Relaxed crystal structures

GaAlF6 (Fm-3m), relaxed in r2SCAN:
{"group": "Fm-3m", "cell": {"a": 7.357}, "sites": [["Ga", "4a", 0, 0, 0], ["Al", "4b", 0.5, 0.5, 0.5], ["F", "24e", 0.2553, 0, 0]]}

CoAlF6 (Fm-3m), relaxed in r2SCAN:
{"group": "Fm-3m", "cell": {"a": 7.412}, "sites": [["Co", "4a", 0, 0, 0], ["Al", "4b", 0.5, 0.5, 0.5], ["F", "24e", 0.2569, 0, 0]]}

AlRhF6 (Fm-3m), relaxed in r2SCAN:
{"group": "Fm-3m", "cell": {"a": 7.533}, "sites": [["Rh", "4a", 0, 0, 0], ["Al", "4b", 0.5, 0.5, 0.5], ["F", "24e", 0.2613, 0, 0]]}

RhF3 (Pm-3m), no spin, relaxed in r2SCAN:
{"group": "Pm-3m", "cell": {"a": 3.948}, "sites": [["Rh", "1a", 0, 0, 0], ["F", "3d", 0.5, 0, 0]]}

GaF3 (Pm-3m), relaxed in r2SCAN:
{"group": "Pm-3m", "cell": {"a": 3.761}, "sites": [["Ga", "1a", 0, 0, 0], ["F", "3d", 0.5, 0, 0]]}

InAlF6 (Fm-3m), relaxed in r2SCAN:
{"group": "Fm-3m", "cell": {"a": 7.734}, "sites": [["In", "4a", 0, 0, 0], ["Al", "4b", 0.5, 0.5, 0.5], ["F", "24e", 0.267, 0, 0]]}

AlBF6 (Fm-3m), relaxed in r2SCAN:
{"group": "Fm-3m", "cell": {"a": 6.802}, "sites": [["B", "4a", 0, 0, 0], ["Al", "4b", 0.5, 0.5, 0.5], ["F", "24e", 0.2357, 0, 0]]}
